Relaxed structures from a DFT study of these cases:
- MoCl5 adsorbed on a full inhibitor layer of acetic acid (bound by AcOH → C2H3O2* + ½ H2; 7.2 per nm²) on bare Pt(111)
- the reaction MoCl5 → MoCl4* + Cl* at a full inhibitor layer of acetic acid (bound by AcOH → C2H3O2* + ½ H2; 7.2 per nm²) on bare Pt(111)
- the reaction [C2H3O2]* + MoCl5 → Cl* + [C2H3O2]MoCl4* at a full inhibitor layer of acetic acid (bound by AcOH → C2H3O2* + ½ H2; 7.2 per nm²) on bare Pt(111)
- MoCl5 adsorbed on a full inhibitor layer of acetic acid (bound by AcOH → C2H3O2* + ½ H2; 7.2 per nm²), less one molecule per cell, on bare Pt(111)
- the reaction [C2H3O2]* + MoCl5 → Cl* + [C2H3O2]MoCl4* at a full inhibitor layer of acetic acid (bound by AcOH → C2H3O2* + ½ H2; 7.2 per nm²), less one molecule per cell, on bare Pt(111)
- the reaction MoCl5 → MoCl4* + Cl* at a full inhibitor layer of acetic acid (bound by AcOH → C2H3O2* + ½ H2; 7.2 per nm²), less one molecule per cell, on bare Pt(111)

They can include metastable forms and reference structures, such as a clean host or a free molecule. Learned potentials proposed many of the starting structures, and made any amorphous part.

A slab (C24H36O24Pt100), relaxed in r2SCAN+rVV10 with the first 50 atoms held:
184
Lattice="13.878 0 0 -6.939 12.0187 0 0 0 25" pbc="T T F"
Pt 0 1.602 6
Pt 2.776 1.602 6
Pt 5.551 1.602 6
Pt 8.327 1.602 6
Pt 11.102 1.602 6
Pt -1.388 4.006 6
Pt 1.388 4.006 6
Pt 4.163 4.006 6
Pt 6.939 4.006 6
Pt 9.715 4.006 6
Pt -2.776 6.41 6
Pt 0 6.41 6
Pt 2.776 6.41 6
Pt 5.551 6.41 6
Pt 8.327 6.41 6
Pt -4.163 8.814 6
Pt -1.388 8.814 6
Pt 1.388 8.814 6
Pt 4.163 8.814 6
Pt 6.939 8.814 6
Pt -5.551 11.217 6
Pt -2.776 11.217 6
Pt 0 11.217 6
Pt 2.776 11.217 6
Pt 5.551 11.217 6
Pt 1.388 0.801 8.266
Pt 4.163 0.801 8.266
Pt 6.939 0.801 8.266
Pt 9.715 0.801 8.266
Pt 12.49 0.801 8.266
Pt 0 3.205 8.266
Pt 2.776 3.205 8.266
Pt 5.551 3.205 8.266
Pt 8.327 3.205 8.266
Pt 11.102 3.205 8.266
Pt -1.388 5.609 8.266
Pt 1.388 5.609 8.266
Pt 4.163 5.609 8.266
Pt 6.939 5.609 8.266
Pt 9.715 5.609 8.266
Pt -2.776 8.012 8.266
Pt 0 8.012 8.266
Pt 2.776 8.012 8.266
Pt 5.551 8.012 8.266
Pt 8.327 8.012 8.266
Pt -4.163 10.416 8.266
Pt -1.388 10.416 8.266
Pt 1.388 10.416 8.266
Pt 4.163 10.416 8.266
Pt 6.939 10.416 8.266
Pt 0.027 0.013 10.501
Pt 2.771 0.003 10.512
Pt -1.373 2.4 10.5
Pt 1.425 2.41 10.517
Pt 4.175 2.434 10.513
Pt 6.939 2.385 10.535
Pt 9.699 2.402 10.535
Pt 5.563 4.803 10.51
Pt 8.323 4.846 10.497
Pt 11.068 4.818 10.545
Pt -1.413 7.223 10.494
Pt 1.333 7.198 10.516
Pt 4.131 7.224 10.547
Pt 6.908 7.206 10.497
Pt -2.826 9.596 10.511
Pt -0.006 9.623 10.546
Pt 2.766 9.6 10.501
Pt 5.58 9.609 10.536
Pt -1.387 12.007 10.517
Pt 1.419 11.994 10.522
Pt 4.2 12.014 10.539
Pt -0.041 4.797 10.559
Pt 2.752 4.827 10.551
Pt -4.158 7.256 10.567
Pt -5.517 9.591 10.558
Pt 8.319 6.469 12.728
Pt 6.958 8.803 12.747
Pt -5.492 11.18 12.748
Pt -2.824 11.158 12.718
Pt 8.312 1.549 12.802
Pt 2.824 1.575 12.795
Pt 5.538 1.594 12.788
Pt 11.098 1.586 12.763
Pt 0.035 1.674 12.787
Pt -1.477 3.974 12.818
Pt 1.35 4.04 12.803
Pt 6.908 3.982 12.775
Pt 9.637 4.034 12.783
Pt 4.128 4.068 12.796
Pt -0.157 6.423 12.808
Pt 2.664 6.44 12.807
Pt 5.516 6.431 12.783
Pt -2.853 6.519 12.794
Pt -1.473 8.838 12.751
Pt 1.332 8.814 12.809
Pt 4.132 8.825 12.795
Pt -0.027 11.191 12.812
Pt 2.82 11.201 12.78
Pt 5.652 11.239 12.787
O 11.134 1.683 14.803
O 8.4 6.729 14.781
O 7.252 8.669 14.809
Pt -2.466 9.864 14.799
O -5.632 11.222 14.799
O 8.241 1.332 14.882
O 3.101 1.579 14.895
O 5.363 1.604 14.862
O 0.291 1.865 14.906
O -1.738 3.707 14.95
O 1.31 3.888 14.853
O 7.127 4.035 14.856
O 9.389 4.055 14.861
O 4.247 4.311 14.871
O -0.411 6.334 14.894
O 5.382 6.277 14.862
O -2.67 6.452 14.87
O 2.477 6.61 14.878
O 1.355 8.58 14.889
O 4.179 9.069 14.867
O 3.057 11.038 14.854
O 5.98 11.295 14.863
O 0.213 11.36 14.874
C 7.933 7.756 15.344
C 7.728 0.314 15.427
C 4.237 1.638 15.434
C 11.566 2.692 15.426
C 0.848 2.867 15.432
C 8.257 4.093 15.411
C 4.786 5.313 15.416
C -1.553 6.313 15.436
C 1.85 7.555 15.433
C 3.676 10.093 15.411
C 7.131 11.277 15.384
O -1.808 9.048 16.701
O -3.299 10.631 16.67
C 8.234 7.915 16.808
C 7.802 0.256 16.928
C 4.266 1.755 16.932
C 11.351 2.593 16.913
C 0.953 2.88 16.932
C 8.235 4.219 16.909
C 4.699 5.354 16.917
C -1.564 6.09 16.923
C 1.699 7.448 16.925
C 3.805 10.197 16.905
C 7.18 11.318 16.885
H 8.674 8.902 16.958
H 10.307 2.329 17.081
H 8.927 7.143 17.134
H 13.532 0.146 17.238
H 8.818 0.486 17.249
H 3.565 2.524 17.246
H 7.521 4.993 17.19
H 3.653 5.246 17.204
H -0.904 5.256 17.153
H 1.357 6.442 17.165
H 4.187 11.187 17.151
H -5.665 11.395 17.219
H 7.126 1.003 17.344
H 11.965 1.78 17.302
H 1.318 1.916 17.28
H 5.268 2.011 17.267
H 7.902 3.272 17.34
H 1.618 3.68 17.25
H 5.254 4.512 17.33
H 9.222 4.467 17.289
H -2.579 5.883 17.257
H 5.098 6.291 17.298
H 0.984 8.187 17.282
H 4.472 9.426 17.285
C -2.57 9.835 17.333
H 6.729 10.405 17.275
H 0.564 11.287 17.274
H 3.96 0.796 17.355
H -0.035 3.05 17.359
H 11.59 3.521 17.424
H -1.198 6.988 17.414
H 2.67 7.604 17.397
H 7.305 7.858 17.381
H 2.817 10.087 17.355
C -2.633 9.794 18.828
H -3.29 8.974 19.129
H -1.645 9.597 19.242
H -3.036 10.724 19.225

A slab (C24Cl5H36MoO24Pt100, net moment 1 μB), relaxed in r2SCAN+rVV10 with the first 50 atoms held:
190
Lattice="13.878 0 0 -6.939 12.0187 0 0 0 30" pbc="T T F"
Pt 0 1.602 6
Pt 2.776 1.602 6
Pt 5.551 1.602 6
Pt 8.327 1.602 6
Pt 11.102 1.602 6
Pt -1.388 4.006 6
Pt 1.388 4.006 6
Pt 4.163 4.006 6
Pt 6.939 4.006 6
Pt 9.715 4.006 6
Pt -2.776 6.41 6
Pt 0 6.41 6
Pt 2.776 6.41 6
Pt 5.551 6.41 6
Pt 8.327 6.41 6
Pt -4.163 8.814 6
Pt -1.388 8.814 6
Pt 1.388 8.814 6
Pt 4.163 8.814 6
Pt 6.939 8.814 6
Pt -5.551 11.217 6
Pt -2.776 11.217 6
Pt 0 11.217 6
Pt 2.776 11.217 6
Pt 5.551 11.217 6
Pt 1.388 0.801 8.266
Pt 4.163 0.801 8.266
Pt 6.939 0.801 8.266
Pt 9.715 0.801 8.266
Pt 12.49 0.801 8.266
Pt 0 3.205 8.266
Pt 2.776 3.205 8.266
Pt 5.551 3.205 8.266
Pt 8.327 3.205 8.266
Pt 11.102 3.205 8.266
Pt -1.388 5.609 8.266
Pt 1.388 5.609 8.266
Pt 4.163 5.609 8.266
Pt 6.939 5.609 8.266
Pt 9.715 5.609 8.266
Pt -2.776 8.012 8.266
Pt 0 8.012 8.266
Pt 2.776 8.012 8.266
Pt 5.551 8.012 8.266
Pt 8.327 8.012 8.266
Pt -4.163 10.416 8.266
Pt -1.388 10.416 8.266
Pt 1.388 10.416 8.266
Pt 4.163 10.416 8.266
Pt 6.939 10.416 8.266
Pt 2.811 0.001 10.539
Pt 11.118 0.027 10.48
Pt -1.358 2.4 10.513
Pt 1.433 2.388 10.521
Pt 4.176 2.444 10.527
Pt 6.936 2.391 10.545
Pt 9.701 2.406 10.538
Pt 5.567 4.807 10.523
Pt 8.326 4.828 10.514
Pt 11.091 4.79 10.549
Pt -4.149 7.193 10.523
Pt -1.405 7.23 10.515
Pt 1.341 7.185 10.516
Pt 4.146 7.217 10.541
Pt 6.915 7.202 10.532
Pt -5.547 9.609 10.49
Pt -2.803 9.608 10.522
Pt 2.758 9.594 10.469
Pt 5.552 9.627 10.461
Pt -1.378 12.013 10.54
Pt 1.41 12 10.505
Pt 0.002 0.019 10.553
Pt -0.03 4.787 10.557
Pt 2.755 4.825 10.563
Pt -0.005 9.613 10.554
Pt 4.163 8.765 12.72
Pt 2.745 11.244 12.684
Pt 0.083 1.614 12.848
Pt 2.829 1.58 12.822
Pt 5.527 1.618 12.811
Pt 8.282 1.586 12.808
Pt 11.107 1.589 12.752
Pt -1.458 3.946 12.836
Pt 1.366 4.005 12.807
Pt 6.926 4.026 12.796
Pt 9.641 4.005 12.813
Pt 4.153 4.064 12.819
Pt -2.812 6.396 12.815
Pt -0.093 6.383 12.804
Pt 2.685 6.418 12.817
Pt 5.536 6.434 12.822
Pt 8.286 6.466 12.794
Pt -4.234 8.806 12.812
Pt -1.422 8.821 12.807
Pt 1.355 8.815 12.778
Pt 6.9 8.869 12.76
Pt -5.534 11.206 12.787
Pt -2.802 11.167 12.829
Pt -0.015 11.231 12.81
Pt 5.646 11.267 12.763
Cl 4.1 10.474 14.574
O 11.179 1.652 14.799
O 1.33 3.87 14.843
O 8.318 6.66 14.849
O 1.519 8.685 14.837
O 8.318 1.302 14.874
O 3.099 1.561 14.903
O 5.362 1.61 14.88
O 0.312 1.846 14.934
O -1.701 3.681 14.932
O 7.135 3.993 14.859
O 9.397 4.015 14.886
O 4.264 4.312 14.882
O -0.299 6.337 14.861
O 5.393 6.283 14.867
O -2.565 6.363 14.894
O 2.584 6.686 14.871
O -4.383 8.59 14.899
O -1.474 9.012 14.871
O -2.654 10.944 14.91
O 0.257 11.353 14.87
H -5.97 11.571 15.077
C 7.827 0.277 15.431
C 11.628 2.654 15.427
C 0.873 2.856 15.448
C 8.26 4.018 15.433
C 4.813 5.312 15.432
C -1.425 6.329 15.436
C 8.89 7.621 15.441
C 2.059 7.7 15.419
C 4.236 1.582 15.454
C -2.046 9.977 15.453
O 6.623 9.259 15.747
H -4.879 10.556 16.01
C -5.796 11.137 16.075
C 6.935 10.243 16.38
H -5.698 11.94 16.798
C 8.037 0.136 16.904
C 11.505 2.548 16.913
C 0.989 2.918 16.939
C 8.213 4.063 16.931
C 4.776 5.347 16.928
C -1.369 6.29 16.933
C 8.849 7.564 16.934
C 2.118 7.752 16.911
C 4.248 1.599 16.953
C -1.998 9.951 16.951
H 1.758 11.305 17.098
H 10.521 2.153 17.157
H 1.87 3.495 17.21
H 7.674 4.959 17.235
H -0.591 5.596 17.246
H 3.131 8.037 17.211
H 3.497 0.915 17.346
H 8.486 1.031 17.324
H 5.237 1.351 17.331
H 12.235 1.825 17.284
H 3.988 2.606 17.28
H 7.66 3.196 17.295
H 0.112 3.433 17.333
H 5.366 4.515 17.314
H 3.745 5.214 17.259
H 5.169 6.289 17.304
H 9.481 6.739 17.264
H 1.901 6.767 17.322
H -1.094 7.282 17.296
H 7.827 7.374 17.261
H 1.435 8.499 17.303
H -2.566 9.09 17.306
H -0.962 9.831 17.272
H 1.014 1.928 17.386
H 11.665 3.508 17.399
H 9.213 4.074 17.356
H -2.33 6.005 17.354
H -4.691 8.493 17.384
O 6.184 10.638 17.43
H -2.428 10.852 17.378
H 0.152 11.937 17.4
O 2.282 10.069 18.976
Cl 5.747 8.23 19.155
Cl -5.339 10.271 19.188
Mo 6.18 10.56 19.332
Cl -0.481 0.874 19.487
O 4.279 10.862 19.516
C 3.154 10.2 19.807
C 3.062 9.715 21.219
H 3.739 8.868 21.342
H 2.042 9.411 21.436
Cl 6.423 10.331 21.61
H 3.395 10.487 21.913

A slab (C22Cl5H33MoO22Pt100, net moment 1.9 μB), relaxed in r2SCAN+rVV10 with the first 50 atoms held:
183
Lattice="13.878 0 0 -6.939 12.0187 0 0 0 30" pbc="T T F"
Pt 0 1.602 6
Pt 2.776 1.602 6
Pt 5.551 1.602 6
Pt 8.327 1.602 6
Pt 11.102 1.602 6
Pt -1.388 4.006 6
Pt 1.388 4.006 6
Pt 4.163 4.006 6
Pt 6.939 4.006 6
Pt 9.715 4.006 6
Pt -2.776 6.41 6
Pt 0 6.41 6
Pt 2.776 6.41 6
Pt 5.551 6.41 6
Pt 8.327 6.41 6
Pt -4.163 8.814 6
Pt -1.388 8.814 6
Pt 1.388 8.814 6
Pt 4.163 8.814 6
Pt 6.939 8.814 6
Pt -5.551 11.217 6
Pt -2.776 11.217 6
Pt 0 11.217 6
Pt 2.776 11.217 6
Pt 5.551 11.217 6
Pt 1.388 0.801 8.266
Pt 4.163 0.801 8.266
Pt 6.939 0.801 8.266
Pt 9.715 0.801 8.266
Pt 12.49 0.801 8.266
Pt 0 3.205 8.266
Pt 2.776 3.205 8.266
Pt 5.551 3.205 8.266
Pt 8.327 3.205 8.266
Pt 11.102 3.205 8.266
Pt -1.388 5.609 8.266
Pt 1.388 5.609 8.266
Pt 4.163 5.609 8.266
Pt 6.939 5.609 8.266
Pt 9.715 5.609 8.266
Pt -2.776 8.012 8.266
Pt 0 8.012 8.266
Pt 2.776 8.012 8.266
Pt 5.551 8.012 8.266
Pt 8.327 8.012 8.266
Pt -4.163 10.416 8.266
Pt -1.388 10.416 8.266
Pt 1.388 10.416 8.266
Pt 4.163 10.416 8.266
Pt 6.939 10.416 8.266
Pt 5.558 0.008 10.541
Pt 1.43 2.407 10.488
Pt 4.167 2.443 10.522
Pt 12.476 2.405 10.467
Pt -0.053 4.809 10.514
Pt 2.776 4.841 10.526
Pt 5.569 4.806 10.528
Pt 8.312 4.814 10.52
Pt -1.416 7.241 10.515
Pt 1.334 7.192 10.518
Pt 6.905 7.202 10.515
Pt 9.716 7.181 10.507
Pt -2.768 9.633 10.469
Pt 2.758 9.595 10.515
Pt 8.298 9.619 10.486
Pt -6.934 12.016 10.471
Pt -4.149 12.014 10.543
Pt 1.416 11.993 10.521
Pt 6.921 2.386 10.558
Pt 9.684 2.382 10.552
Pt 11.07 4.782 10.563
Pt 4.134 7.229 10.562
Pt 0.01 9.623 10.573
Pt 5.543 9.608 10.561
Pt 4.183 12.015 10.551
Pt 0.015 1.634 12.689
Pt 1.317 4.008 12.749
Pt -4.195 8.827 12.68
Pt 5.479 1.629 12.823
Pt 8.283 1.563 12.815
Pt 11.097 1.582 12.803
Pt 2.739 1.67 12.809
Pt -1.44 3.935 12.815
Pt 6.904 4.016 12.814
Pt 9.648 4 12.809
Pt 4.097 4.078 12.812
Pt -2.846 6.412 12.81
Pt -0.126 6.368 12.808
Pt 2.64 6.425 12.813
Pt 5.475 6.422 12.813
Pt 8.29 6.451 12.795
Pt -1.449 8.827 12.801
Pt 1.321 8.809 12.83
Pt 4.138 8.827 12.829
Pt 6.918 8.809 12.803
Pt -5.544 11.242 12.773
Pt -2.819 11.208 12.803
Pt -0.021 11.223 12.822
Pt 2.799 11.199 12.801
Pt 5.616 11.253 12.817
O -5.671 11.291 14.83
O 8.199 1.328 14.879
O 2.937 1.633 14.864
O 5.207 1.607 14.882
O 11.208 1.714 14.858
O -1.475 3.639 14.898
O 7.158 3.995 14.892
O 9.425 3.995 14.865
O 4.194 4.295 14.877
O -2.663 6.347 14.867
O -0.396 6.303 14.875
O 5.334 6.256 14.877
O 2.458 6.576 14.877
O 8.251 6.696 14.881
O 1.358 8.556 14.899
O 7.102 8.648 14.878
O -1.633 8.989 14.88
O 4.154 9.093 14.896
O -2.799 10.928 14.878
O 3.01 11.049 14.867
O 0.121 11.388 14.893
O 5.947 11.41 14.908
C 7.652 0.34 15.443
C 4.064 1.598 15.432
C 11.8 2.668 15.441
C 8.297 3.987 15.436
C 4.726 5.295 15.436
C -1.532 6.29 15.431
C 1.856 7.53 15.447
C 7.679 7.675 15.438
C -2.268 9.928 15.434
C 3.64 10.114 15.435
C 7.1 11.43 15.426
C 7.714 0.336 16.942
C 4.057 1.542 16.928
C 11.799 2.636 16.937
C 8.348 3.959 16.935
C 4.631 5.339 16.929
C -1.528 6.201 16.924
C 1.751 7.429 16.938
C 7.712 7.689 16.94
C -2.419 9.826 16.926
C 3.763 10.231 16.926
C -6.671 11.712 16.894
H 0.53 0.75 17.01
H 8.886 3.064 17.246
H 3.637 5.015 17.238
H -0.883 5.376 17.23
H 1.4 6.432 17.204
H -2.784 8.831 17.18
H 4.043 11.254 17.172
H 8.73 0.571 17.257
H 4.722 0.746 17.261
H 7.05 1.114 17.321
H 3.048 1.396 17.304
H 11.307 1.738 17.302
H 4.429 2.49 17.317
H -1.051 2.686 17.301
H 11.282 3.522 17.308
H 8.909 4.827 17.284
H -2.539 6.066 17.304
H 4.852 6.339 17.295
H 7.292 6.755 17.314
H -1.099 7.115 17.334
H 8.75 7.745 17.273
H 1.081 8.192 17.328
H 7.151 8.534 17.331
H 4.5 9.528 17.307
H -3.101 10.586 17.298
H -5.864 11.125 17.331
H 0.472 11.389 17.339
H 7.351 3.956 17.365
H 5.352 4.638 17.351
H 2.743 7.555 17.375
H -1.439 9.946 17.393
H 2.794 10.026 17.382
H 6.27 11.525 17.412
Cl 1.324 3.734 17.525
Cl 0.109 1.765 19.837
Cl 3.595 3.578 19.91
Mo 1.331 3.674 19.962
Cl 0.31 5.698 19.954
Cl 1.317 3.6 22.283

A slab (C22Cl5H33MoO22Pt100, net moment 1.9 μB), relaxed in r2SCAN+rVV10 with the first 50 atoms held:
183
Lattice="13.878 0 0 -6.939 12.0187 0 0 0 30" pbc="T T F"
Pt 0 1.602 6
Pt 2.776 1.602 6
Pt 5.551 1.602 6
Pt 8.327 1.602 6
Pt 11.102 1.602 6
Pt -1.388 4.006 6
Pt 1.388 4.006 6
Pt 4.163 4.006 6
Pt 6.939 4.006 6
Pt 9.715 4.006 6
Pt -2.776 6.41 6
Pt 0 6.41 6
Pt 2.776 6.41 6
Pt 5.551 6.41 6
Pt 8.327 6.41 6
Pt -4.163 8.814 6
Pt -1.388 8.814 6
Pt 1.388 8.814 6
Pt 4.163 8.814 6
Pt 6.939 8.814 6
Pt -5.551 11.217 6
Pt -2.776 11.217 6
Pt 0 11.217 6
Pt 2.776 11.217 6
Pt 5.551 11.217 6
Pt 1.388 0.801 8.266
Pt 4.163 0.801 8.266
Pt 6.939 0.801 8.266
Pt 9.715 0.801 8.266
Pt 12.49 0.801 8.266
Pt 0 3.205 8.266
Pt 2.776 3.205 8.266
Pt 5.551 3.205 8.266
Pt 8.327 3.205 8.266
Pt 11.102 3.205 8.266
Pt -1.388 5.609 8.266
Pt 1.388 5.609 8.266
Pt 4.163 5.609 8.266
Pt 6.939 5.609 8.266
Pt 9.715 5.609 8.266
Pt -2.776 8.012 8.266
Pt 0 8.012 8.266
Pt 2.776 8.012 8.266
Pt 5.551 8.012 8.266
Pt 8.327 8.012 8.266
Pt -4.163 10.416 8.266
Pt -1.388 10.416 8.266
Pt 1.388 10.416 8.266
Pt 4.163 10.416 8.266
Pt 6.939 10.416 8.266
Pt 5.563 0.009 10.545
Pt 1.435 2.406 10.487
Pt 4.175 2.443 10.521
Pt 12.482 2.405 10.467
Pt -0.047 4.808 10.516
Pt 2.781 4.842 10.527
Pt 5.574 4.808 10.529
Pt 8.318 4.814 10.52
Pt -1.411 7.241 10.514
Pt 1.339 7.193 10.517
Pt 6.909 7.202 10.517
Pt 9.72 7.18 10.506
Pt -2.764 9.633 10.469
Pt 2.764 9.597 10.516
Pt 8.302 9.618 10.487
Pt -6.928 12.016 10.472
Pt -4.143 12.013 10.544
Pt 1.422 11.995 10.522
Pt 6.927 2.386 10.561
Pt 9.69 2.383 10.553
Pt 11.077 4.782 10.563
Pt 4.14 7.231 10.566
Pt 0.015 9.625 10.573
Pt 5.549 9.609 10.565
Pt 4.19 12.017 10.553
Pt 0.026 1.633 12.691
Pt -4.18 8.825 12.677
Pt 5.486 1.63 12.829
Pt 8.295 1.562 12.816
Pt 11.113 1.58 12.805
Pt 2.749 1.667 12.803
Pt -1.428 3.934 12.815
Pt 1.328 4.005 12.753
Pt 6.916 4.014 12.816
Pt 9.657 3.995 12.809
Pt 4.108 4.08 12.81
Pt -2.832 6.409 12.806
Pt -0.114 6.365 12.807
Pt 2.65 6.422 12.813
Pt 5.486 6.421 12.819
Pt 8.3 6.449 12.793
Pt -1.435 8.827 12.798
Pt 1.338 8.808 12.826
Pt 4.151 8.826 12.832
Pt 6.93 8.807 12.807
Pt -5.531 11.24 12.774
Pt -2.806 11.205 12.805
Pt -0.003 11.225 12.822
Pt 2.818 11.197 12.804
Pt 5.634 11.251 12.822
O -5.648 11.298 14.829
O 8.211 1.342 14.879
O 2.942 1.643 14.853
O 5.212 1.62 14.891
O 11.221 1.721 14.86
O -1.466 3.648 14.895
O 7.172 4.009 14.893
O 9.439 4.007 14.865
O 4.2 4.297 14.872
O -0.386 6.309 14.875
O 5.346 6.254 14.886
O -2.653 6.36 14.86
O 2.469 6.58 14.876
O 8.277 6.702 14.876
O 1.373 8.564 14.894
O 7.131 8.655 14.883
O -1.583 9.004 14.875
O 4.173 9.096 14.896
O -2.75 10.944 14.883
O 3.03 11.053 14.871
O 0.142 11.397 14.894
O 5.972 11.421 14.917
C 7.665 0.354 15.444
C 4.065 1.619 15.432
C 11.809 2.678 15.44
C 8.312 4.012 15.436
C 4.738 5.29 15.439
C -1.523 6.303 15.428
C 1.872 7.539 15.445
C 7.722 7.688 15.438
C -2.173 9.968 15.437
C 3.664 10.119 15.437
C 7.127 11.442 15.429
C 7.73 0.353 16.942
C 4.011 1.61 16.925
C 11.802 2.656 16.937
C 8.362 4.015 16.935
C 4.638 5.312 16.931
C -1.529 6.226 16.921
C 1.772 7.447 16.936
C 7.787 7.707 16.938
C -2.224 9.92 16.937
C 3.803 10.239 16.926
C -6.638 11.731 16.895
H 0.49 0.785 17.009
H 8.774 0.43 17.246
H 3.61 5.085 17.22
H -0.859 5.428 17.243
H 1.412 6.454 17.209
H -3.027 9.24 17.232
H 4.091 11.262 17.166
H 3.241 0.915 17.256
H 7.205 1.232 17.32
H 11.345 1.74 17.305
H 3.698 2.6 17.26
H -1.054 2.755 17.307
H 8.855 3.103 17.269
H 11.242 3.521 17.295
H 5.268 4.522 17.343
H 8.962 4.864 17.265
H -2.539 6.06 17.29
H 4.948 6.276 17.327
H 7.173 6.891 17.323
H -1.143 7.161 17.326
H 8.814 7.528 17.259
H 1.111 8.218 17.325
H 7.423 8.653 17.331
H -1.287 9.524 17.326
H 4.542 9.534 17.3
H -2.427 10.905 17.348
H -5.783 11.203 17.316
H 4.977 1.358 17.354
H 7.365 4.073 17.363
H 2.766 7.566 17.369
H 2.838 10.039 17.393
H 0.346 11.469 17.352
H 6.328 11.479 17.429
Cl 1.294 3.791 17.542
Cl 0.063 1.821 19.847
Cl 3.561 3.606 19.931
Mo 1.297 3.722 19.985
Cl 0.294 5.755 19.975
Cl 1.278 3.643 22.304

A slab (C22Cl5H33MoO22Pt100, net moment 1.2 μB), relaxed in r2SCAN+rVV10 with the first 50 atoms held:
183
Lattice="13.878 0 0 -6.939 12.0187 0 0 0 30" pbc="T T F"
Pt 0 1.602 6
Pt 2.776 1.602 6
Pt 5.551 1.602 6
Pt 8.327 1.602 6
Pt 11.102 1.602 6
Pt -1.388 4.006 6
Pt 1.388 4.006 6
Pt 4.163 4.006 6
Pt 6.939 4.006 6
Pt 9.715 4.006 6
Pt -2.776 6.41 6
Pt 0 6.41 6
Pt 2.776 6.41 6
Pt 5.551 6.41 6
Pt 8.327 6.41 6
Pt -4.163 8.814 6
Pt -1.388 8.814 6
Pt 1.388 8.814 6
Pt 4.163 8.814 6
Pt 6.939 8.814 6
Pt -5.551 11.217 6
Pt -2.776 11.217 6
Pt 0 11.217 6
Pt 2.776 11.217 6
Pt 5.551 11.217 6
Pt 1.388 0.801 8.266
Pt 4.163 0.801 8.266
Pt 6.939 0.801 8.266
Pt 9.715 0.801 8.266
Pt 12.49 0.801 8.266
Pt 0 3.205 8.266
Pt 2.776 3.205 8.266
Pt 5.551 3.205 8.266
Pt 8.327 3.205 8.266
Pt 11.102 3.205 8.266
Pt -1.388 5.609 8.266
Pt 1.388 5.609 8.266
Pt 4.163 5.609 8.266
Pt 6.939 5.609 8.266
Pt 9.715 5.609 8.266
Pt -2.776 8.012 8.266
Pt 0 8.012 8.266
Pt 2.776 8.012 8.266
Pt 5.551 8.012 8.266
Pt 8.327 8.012 8.266
Pt -4.163 10.416 8.266
Pt -1.388 10.416 8.266
Pt 1.388 10.416 8.266
Pt 4.163 10.416 8.266
Pt 6.939 10.416 8.266
Pt 0.021 0.034 10.476
Pt 2.792 0.011 10.52
Pt 5.564 0 10.529
Pt 11.14 0 10.539
Pt 1.426 2.437 10.536
Pt 4.171 2.443 10.515
Pt 6.933 2.38 10.545
Pt 12.467 2.419 10.498
Pt -0.006 4.807 10.541
Pt 5.56 4.802 10.511
Pt 8.313 4.815 10.526
Pt 1.352 7.206 10.501
Pt 4.157 7.229 10.53
Pt 6.915 7.202 10.508
Pt 9.706 7.178 10.505
Pt -5.56 9.631 10.478
Pt -2.766 9.621 10.464
Pt 2.783 9.606 10.498
Pt 5.575 9.627 10.53
Pt 1.433 11.993 10.524
Pt 9.69 2.391 10.552
Pt 2.753 4.837 10.574
Pt 11.07 4.793 10.562
Pt -1.424 7.205 10.553
Pt 0.011 9.603 10.558
Pt 0.007 1.683 12.748
Pt -4.171 8.798 12.672
Pt 8.3 1.537 12.827
Pt 5.49 1.607 12.805
Pt 2.748 1.661 12.796
Pt 11.159 1.65 12.811
Pt -1.42 4.009 12.82
Pt 6.918 3.982 12.78
Pt 9.659 3.969 12.837
Pt 4.113 4.068 12.797
Pt -0.076 6.423 12.809
Pt 2.718 6.45 12.777
Pt 5.513 6.417 12.797
Pt 8.292 6.424 12.803
Pt -1.449 8.818 12.8
Pt 1.386 8.837 12.786
Pt 6.981 8.824 12.768
Pt 4.228 8.865 12.772
Pt -2.796 11.196 12.778
Pt 0.003 11.206 12.783
Pt 2.847 11.213 12.805
Pt -5.517 11.259 12.752
Pt 5.653 11.298 12.795
Pt 1.296 4.036 12.947
Pt -2.83 6.349 12.876
O 10.821 1.494 14.813
O 2.995 1.555 14.83
O 7.084 3.95 14.841
O 4.231 4.265 14.846
O 2.734 6.737 14.806
O 1.639 8.725 14.832
O 7.132 8.688 14.838
O 4.365 9.108 14.821
O -5.599 11.266 14.8
O 0.107 11.295 14.831
O 8.113 1.269 14.927
O 5.258 1.633 14.877
O 9.347 3.931 14.903
O 5.382 6.216 14.884
O -3.11 6.465 14.925
O 8.126 6.658 14.906
O -1.677 9.011 14.856
O -2.778 10.985 14.859
O 3.126 11 14.904
O 6.029 11.448 14.902
Cl -0.173 6.575 15.064
C 7.557 0.263 15.436
C 4.109 1.626 15.411
Cl 1.196 3.781 15.396
C 8.202 3.94 15.429
C 4.781 5.246 15.423
C 2.187 7.723 15.379
C 7.597 7.672 15.428
C -2.252 9.98 15.415
C 3.84 10.097 15.413
C 7.181 11.37 15.414
C 11.413 1.706 15.887
O -2.07 4.736 15.913
C -2.731 5.82 15.938
O 12.579 2.221 15.966
H 10.011 0.463 16.821
C 7.444 0.173 16.932
C 4.03 1.713 16.904
C 8.133 3.94 16.927
C 4.691 5.215 16.919
C 2.26 7.7 16.866
C 7.504 7.732 16.928
C -2.361 9.907 16.911
C 4.118 10.176 16.888
C 7.29 11.402 16.908
C 10.653 1.286 17.101
Mo -0.655 3.771 17.117
H -3.778 7.284 17.066
H 4.731 11.05 17.067
H 6.388 0.237 17.19
H 3.308 2.486 17.167
H 7.584 3.055 17.249
H 3.645 5.09 17.202
C -3.103 6.455 17.242
H 1.859 6.749 17.205
H 3.3 7.758 17.175
H 6.473 7.955 17.2
H 4.658 9.293 17.215
H -3.384 9.617 17.165
H -5.548 11.519 17.202
H 13.656 0.219 17.307
H 3.636 0.773 17.293
H 5.004 1.925 17.34
H 5.241 4.347 17.284
H 7.563 4.81 17.25
H 1.681 8.511 17.301
H 8.128 8.549 17.293
H -1.669 9.168 17.306
H 6.89 10.473 17.313
H 0.867 11.216 17.256
H 7.989 0.964 17.433
H 10.04 2.126 17.42
H 9.123 3.957 17.376
H 5.099 6.121 17.359
H 7.827 6.805 17.389
H -2.178 10.883 17.353
H 3.196 10.282 17.456
H -2.187 6.813 17.713
H 11.313 1.046 17.931
H 10.351 5.721 17.925
Cl 0.05 5.711 18.181
Cl 0.788 2.425 18.35
Cl 11.635 3.603 18.873
